Relaxed point defects in GaAlTl2Te4 (I-42m)

Each is one defect in a periodic cell, named by the atoms that it adds and removes. Nearby atoms may have rearranged, and its site needn't be the most stable one. Unless it was free, the lattice is the bulk crystal's, which may come from another functional.

Ga in place of one Al atom (Al5Ga7Te24Tl12, charge -2), relaxed in r2SCAN+rVV10:
48
Lattice="4.2481 4.2481 10.2376 -4.2481 -4.2481 10.2376 8.4962 -8.4962 0" pbc="T T T"
Ga 0.011 0.002 0.075
Te 5.701 -5.67 1.7
Te 2.792 -2.833 1.691
Ga 8.533 -8.449 3.368
Ga 4.235 -4.259 3.414
Te 2.846 -5.692 5.143
Te 5.633 -2.804 5.121
Te 6.945 -7.004 5.222
Te 1.538 -1.5 5.223
Ga -0.02 -0.022 6.735
Tl 8.449 -4.286 6.823
Tl 0.02 -4.246 6.824
Al 4.247 -4.24 6.846
Tl 4.209 -0.075 6.816
Tl 4.287 -8.375 6.869
Te 1.395 -7.061 8.506
Te 9.877 -7.073 8.455
Te 5.71 -5.667 8.519
Te 2.785 -2.815 8.517
Te 7.101 -1.46 8.533
Te -1.387 -1.431 8.493
Tl 4.308 -8.58 10.218
Al 8.502 -8.484 10.209
Tl -0.034 -4.184 10.207
Tl 4.193 0.068 10.208
Tl 8.574 -4.306 10.266
Ga 4.244 -4.244 10.27
Te 11.208 -5.779 11.849
Te -2.649 -2.69 11.778
Te 7.048 -7.075 11.933
Te 1.45 -1.409 11.934
Te 2.797 -5.701 11.99
Te 5.683 -2.787 11.99
Tl -0.106 -4.271 13.565
Tl 8.611 -4.254 13.647
Al 4.243 -4.247 13.639
Tl 4.269 -8.602 13.679
Ga 8.49 -8.5 13.666
Tl 4.208 0.136 13.699
Te 5.694 -5.685 15.34
Te 2.785 -2.825 15.345
Te 9.87 -7.058 15.397
Te -1.396 -1.455 15.384
Ga 4.235 -4.266 17.041
Al 8.477 -8.504 17.116
Te 7.029 -7.074 18.791
Te 1.452 -1.438 18.779
Al 4.253 -4.251 20.458

Ga in place of one Tl atom (Al6Ga7Te24Tl11, charge +2), loosely relaxed in r2SCAN+rVV10:
48
Lattice="4.2481 4.2481 10.2376 -4.2481 -4.2481 10.2376 8.4962 -8.4962 0" pbc="T T T"
Te 2.725 -2.688 1.722
Te 5.564 -5.728 1.773
Al 8.509 -8.462 3.379
Ga 4.147 -3.954 3.519
Te 7.046 -7.069 5.102
Te 2.932 -5.638 5.109
Te 5.713 -2.687 5.138
Te 1.524 -1.341 5.087
Tl 8.408 -4.376 6.622
Al 4.32 -4.183 6.844
Tl 0.16 -4.02 6.787
Ga 0.033 0.023 6.808
Tl 4.51 -8.414 6.863
Tl 4.281 0.054 6.88
Te 7.078 -9.904 8.514
Te 9.902 -7.019 8.533
Te 5.666 -5.697 8.549
Te 2.812 -2.786 8.524
Te 7.062 -1.517 8.543
Te 1.55 -7.289 8.715
Ga 2.63 -9.435 9.838
Al 8.48 -8.471 10.23
Tl 8.33 -4.4 10.231
Ga 4.228 -4.251 10.247
Tl 4.14 -0.05 10.228
Tl -0.08 -4.035 10.295
Al 8.214 -0.028 10.331
Ga 4.295 4.094 10.27
Te 5.506 -11.174 11.836
Te 6.996 -7.092 11.936
Te 5.653 -2.796 11.946
Te 1.475 -1.394 11.926
Te 2.822 -5.641 11.974
Te 2.845 2.764 11.973
Tl 4.259 -8.331 13.427
Ga 8.524 -8.44 13.626
Tl 8.409 -4.387 13.644
Al 4.276 -4.24 13.686
Tl 0.123 -4.101 13.681
Tl 4.295 -0.035 13.671
Te 5.748 -5.725 15.343
Te 1.513 1.49 15.311
Te -1.329 -1.408 15.369
Te 2.941 -2.794 15.476
Al 0.281 -0.085 16.947
Ga 4.303 -4.397 17.08
Te 6.992 -7.356 18.697
Te 1.582 -1.448 18.781

Al in place of one Tl atom (Al7Ga6Te24Tl11, charge +2), relaxed in r2SCAN+rVV10:
48
Lattice="4.2481 4.2481 10.2376 -4.2481 -4.2481 10.2376 8.4962 -8.4962 0" pbc="T T T"
Te 5.943 -5.484 1.568
Te 2.828 -2.811 1.59
Al 8.46 -8.402 3.345
Ga 4.328 -4.147 3.313
Te 2.925 -5.659 4.957
Te 1.486 -1.347 4.975
Te 7.019 -7.035 5.077
Te 5.689 -2.736 5.072
Tl -0.006 -4.232 6.639
Al 4.298 -4.268 6.732
Ga 0.014 -0.018 6.741
Tl 4.264 0.009 6.813
Tl 4.261 -8.479 7.136
Tl 8.521 -4.221 7.371
Te 1.433 -6.973 8.35
Te 5.761 -5.71 8.417
Te 2.812 -2.884 8.445
Te -1.436 -1.522 8.359
Te 9.842 -7.074 8.519
Te 7.152 -1.423 8.518
Al 0.097 -8.379 10.107
Tl 0.001 -4.266 10.086
Ga 4.315 -4.31 10.107
Al -0.095 -0.121 10.113
Tl 4.228 -0.012 10.153
Tl 8.437 -4.328 10.655
Te 5.48 -11.042 11.794
Te 6.791 -7.287 11.813
Te 3.022 -5.972 11.795
Te 1.413 -1.455 11.829
Al 4.235 -8.521 11.926
Te 5.608 -2.843 11.866
Te 2.882 2.838 11.883
Tl -0.007 -4.256 13.525
Al 4.291 -4.352 13.574
Ga -0.069 -0.104 13.558
Tl 4.239 -0.013 13.58
Tl 8.533 -4.204 13.908
Tl 4.265 -8.466 14.612
Te 9.825 -7.069 15.185
Te 2.774 -2.903 15.202
Te 5.755 -5.69 15.31
Te -1.428 -1.505 15.329
Al 8.465 -8.455 16.972
Ga 4.237 -4.235 16.972
Te 7.002 -7.021 18.659
Te 1.436 -1.365 18.684
Ga 8.415 -8.455 20.348
